Relaxed crystal structures

Mn2VS4 (I4/mmm), relaxed in r2SCAN+rVV10:
{"group": "I4/mmm", "cell": {"a": 4.923, "c": 9.911}, "sites": [["Mn", "4d", 0, 0.5, 0.25], ["V", "2a", 0, 0, 0], ["S", "4c", 0, 0.5, 0], ["S", "4e", 0, 0, 0.2462]]}

Mn2VS4 (Imma), relaxed in r2SCAN+rVV10:
{"group": "Imma", "cell": {"a": 7.14, "b": 7.181, "c": 10.118}, "sites": [["Mn", "4e", 0, 0.25, 0.8737], ["Mn", "4b", 0, 0, 0.5], ["V", "4c", 0.25, 0.25, 0.25], ["S", "8h", 0, 0.9783, 0.7441], ["S", "8i", 0.269, 0.25, 0.0099]]}

Mn2VS4 (Cm), relaxed in r2SCAN+rVV10:
{"group": "Im", "cell": {"a": 6.023, "b": 3.486, "c": 11.463, "beta": 92.08}, "sites": [["Mn", "2a", 0, 0, 0], ["Mn", "2a", 0.9742, 0, 0.2636], ["V", "2a", 0.0191, 0, 0.7398], ["S", "2a", 0.3383, 0, 0.3643], ["S", "2a", 0.6545, 0, 0.6387], ["S", "2a", 0.3258, 0, 0.8798], ["S", "2a", 0.6684, 0, 0.1245]]}

Mn2VS4 (P4122), relaxed in r2SCAN+rVV10:
{"group": "P4_122", "cell": {"a": 7.133, "c": 10.207}, "sites": [["Mn", "4a", 0, 0.2539, 0], ["V", "4b", 0.5, 0.2512, 0], ["Mn", "4c", 0.2478, 0.2478, 0.375], ["S", "8d", 0.9815, 0.2522, 0.2383], ["S", "8d", 0.5163, 0.2527, 0.2393]]}

Mn2VS4 (P21/m), relaxed in r2SCAN+rVV10:
{"group": "P2_1/m", "cell": {"a": 5.918, "b": 3.531, "c": 11.597, "beta": 92.87}, "sites": [["Mn", "2e", 0.7465, 0.25, 0.7489], ["Mn", "2e", 0.7331, 0.25, 0.007], ["V", "2e", 0.7865, 0.25, 0.4924], ["S", "2e", 0.0844, 0.25, 0.1168], ["S", "2e", 0.4047, 0.25, 0.3921], ["S", "2e", 0.0929, 0.25, 0.6277], ["S", "2e", 0.4225, 0.25, 0.8771]]}

Mn2VS4 (P-1), relaxed in r2SCAN+rVV10:
{"group": "P-1", "cell": {"a": 3.565, "b": 6.044, "c": 6.408, "alpha": 63.72, "beta": 76.01, "gamma": 85.63}, "sites": [["Mn", "2i", 0.3034, 0.2871, 0.4679], ["V", "1a", 0, 0, 0], ["S", "2i", 0.1065, 0.4439, 0.7561], ["S", "2i", 0.3882, 0.0375, 0.2558]]}

Mn2VS4 (Cmmm), relaxed in r2SCAN+rVV10:
{"group": "Cmmm", "cell": {"a": 7.167, "b": 9.943, "c": 3.465}, "sites": [["V", "2a", 0, 0, 0], ["Mn", "4f", 0.25, 0.25, 0.5], ["S", "4i", 0, 0.2479, 0], ["S", "4h", 0.2356, 0, 0.5]]}

Mn2VS4 (C2/m), relaxed in r2SCAN+rVV10:
{"group": "C2/m", "cell": {"a": 23.35, "b": 3.528, "c": 5.948, "beta": 94.8}, "sites": [["Mn", "2a", 0, 0, 0], ["Mn", "2d", 0, 0.5, 0.5], ["Mn", "4i", 0.1265, 0, 0.6831], ["V", "4i", 0.2539, 0, 0.7883], ["S", "4i", 0.059, 0, 0.3489], ["S", "4i", 0.5609, 0, 0.8329], ["S", "4i", 0.1864, 0, 0.059], ["S", "4i", 0.6963, 0, 0.5668]]}

Mn2VS4 (Pnma), relaxed in r2SCAN+rVV10:
{"group": "Pnma", "cell": {"a": 12.482, "b": 7.249, "c": 5.961}, "sites": [["Mn", "4a", 0, 0, 0], ["Mn", "4c", 0.2379, 0.25, 0.4928], ["V", "4c", 0.4095, 0.25, 0.0922], ["S", "4c", 0.4116, 0.25, 0.717], ["S", "4c", 0.5731, 0.25, 0.2458], ["S", "8d", 0.3322, 0.0048, 0.2493]]}

Mn3S4 (Cmmm), relaxed in r2SCAN+rVV10:
{"group": "Cmmm", "cell": {"a": 7.151, "b": 9.943, "c": 3.495}, "sites": [["Mn", "2a", 0, 0, 0], ["Mn", "4f", 0.25, 0.25, 0.5], ["S", "4i", 0, 0.2497, 0], ["S", "4h", 0.2298, 0, 0.5]]}

Mn2VS4 (C2/m), relaxed in r2SCAN+rVV10:
{"group": "C2/m", "cell": {"a": 116.902, "b": 3.506, "c": 5.997, "beta": 94.07}, "sites": [["Mn", "2a", 0, 0, 0], ["Mn", "2d", 0, 0.5, 0.5], ["Mn", "4i", 0.0253, 0, 0.6936], ["Mn", "4i", 0.0506, 0, 0.3868], ["Mn", "4i", 0.5506, 0, 0.8866], ["Mn", "4i", 0.0759, 0, 0.0797], ["Mn", "4i", 0.1011, 0, 0.7727], ["Mn", "4i", 0.6012, 0, 0.273], ["Mn", "4i", 0.1265, 0, 0.4675], ["Mn", "4i", 0.6759, 0, 0.0851], ["Mn", "4i", 0.2253, 0, 0.695], ["V", "4i", 0.152, 0, 0.5674], ["V", "4i", 0.6505, 0, 0.991], ["V", "4i", 0.7014, 0, 0.1771], ["V", "4i", 0.1999, 0, 0.6027], ["V", "4i", 0.2507, 0, 0.7872], ["S", "4i", 0.0115, 0, 0.3572], ["S", "4i", 0.5127, 0, 0.85], ["S", "4i", 0.0621, 0, 0.7444], ["S", "4i", 0.0391, 0, 0.0297], ["S", "4i", 0.5634, 0, 0.2367], ["S", "4i", 0.5379, 0, 0.5366], ["S", "4i", 0.1127, 0, 0.1292], ["S", "4i", 0.0895, 0, 0.4142], ["S", "4i", 0.6136, 0, 0.6227], ["S", "4i", 0.5883, 0, 0.9229], ["S", "4i", 0.1386, 0, 0.8401], ["S", "4i", 0.6405, 0, 0.3475], ["S", "4i", 0.6639, 0, 0.7178], ["S", "4i", 0.1619, 0, 0.2101], ["S", "4i", 0.688, 0, 0.4509], ["S", "4i", 0.1899, 0, 0.9593], ["S", "4i", 0.2133, 0, 0.3288], ["S", "4i", 0.7113, 0, 0.8204], ["S", "4i", 0.2373, 0, 0.0611], ["S", "4i", 0.7393, 0, 0.5694]]}

Mn2VS4 (P-1), relaxed in r2SCAN+rVV10:
{"group": "P-1", "cell": {"a": 5.929, "b": 3.548, "c": 11.596, "alpha": 92.46, "beta": 93.22, "gamma": 88.03}, "sites": [["Mn", "2i", 0.7501, 0.2788, 0.7494], ["Mn", "2i", 0.7272, 0.2094, 0.0102], ["V", "2i", 0.7861, 0.2522, 0.4924], ["S", "2i", 0.0812, 0.2105, 0.1181], ["S", "2i", 0.4036, 0.2315, 0.392], ["S", "2i", 0.0942, 0.2689, 0.6273], ["S", "2i", 0.424, 0.2836, 0.8762]]}

Mn3S4 (P-1), relaxed in r2SCAN+rVV10:
{"group": "P-1", "cell": {"a": 6.016, "b": 3.686, "c": 6.724, "alpha": 96.68, "beta": 120.21, "gamma": 96.19}, "sites": [["Mn", "1c", 0, 0.5, 0], ["Mn", "2i", 0.2421, 0.8284, 0.5394], ["S", "2i", 0.2004, 0.3923, 0.7486], ["S", "2i", 0.2983, 0.1045, 0.262]]}

Mn2VS4 (P-1), relaxed in HSE06+D3:
{"group": "P-1", "cell": {"a": 5.899, "b": 3.563, "c": 11.77, "alpha": 92.96, "beta": 93.65, "gamma": 87.37}, "sites": [["Mn", "2i", 0.7514, 0.2924, 0.7493], ["Mn", "2i", 0.7293, 0.2123, 0.0119], ["V", "2i", 0.7774, 0.2518, 0.489], ["S", "2i", 0.0803, 0.1995, 0.1166], ["S", "2i", 0.4015, 0.227, 0.3938], ["S", "2i", 0.0945, 0.2728, 0.6241], ["S", "2i", 0.4237, 0.2855, 0.8778]]}

Mn2VS4 (P-1), relaxed in r2SCAN:
{"group": "P-1", "cell": {"a": 5.954, "b": 3.569, "c": 11.687, "alpha": 92.59, "beta": 93.22, "gamma": 87.89}, "sites": [["Mn", "2i", 0.7505, 0.2817, 0.7494], ["Mn", "2i", 0.7279, 0.2069, 0.0107], ["V", "2i", 0.7859, 0.2526, 0.4925], ["S", "2i", 0.081, 0.2062, 0.1182], ["S", "2i", 0.4029, 0.2305, 0.3925], ["S", "2i", 0.0933, 0.2694, 0.6259], ["S", "2i", 0.4259, 0.2855, 0.8778]]}

Mn2VS4 (Imma), relaxed in r2SCAN:
{"group": "Imma", "cell": {"a": 7.175, "b": 7.208, "c": 10.162}, "sites": [["Mn", "4e", 0, 0.25, 0.8741], ["Mn", "4b", 0, 0, 0.5], ["V", "4c", 0.25, 0.25, 0.25], ["S", "8h", 0, 0.9775, 0.7446], ["S", "8i", 0.2695, 0.25, 0.0103]]}

Mn2VS4 (P2/m), relaxed in r2SCAN+rVV10:
{"group": "P2/m", "cell": {"a": 5.922, "b": 3.527, "c": 23.174, "beta": 92.57}, "sites": [["Mn", "1a", 0, 0, 0], ["Mn", "1c", 0, 0, 0.5], ["Mn", "2m", 0.018, 0, 0.3709], ["Mn", "2n", 0.4817, 0.5, 0.3782], ["Mn", "2n", 0.4968, 0.5, 0.2492], ["V", "2m", 0.0348, 0, 0.8717], ["V", "2n", 0.4631, 0.5, 0.8793], ["S", "2m", 0.3265, 0, 0.4366], ["S", "2m", 0.3407, 0, 0.9393], ["S", "2m", 0.3455, 0, 0.1786], ["S", "2m", 0.3352, 0, 0.6829], ["S", "2n", 0.1568, 0.5, 0.0705], ["S", "2n", 0.1654, 0.5, 0.5667], ["S", "2n", 0.1715, 0.5, 0.313], ["S", "2n", 0.1576, 0.5, 0.8116]]}
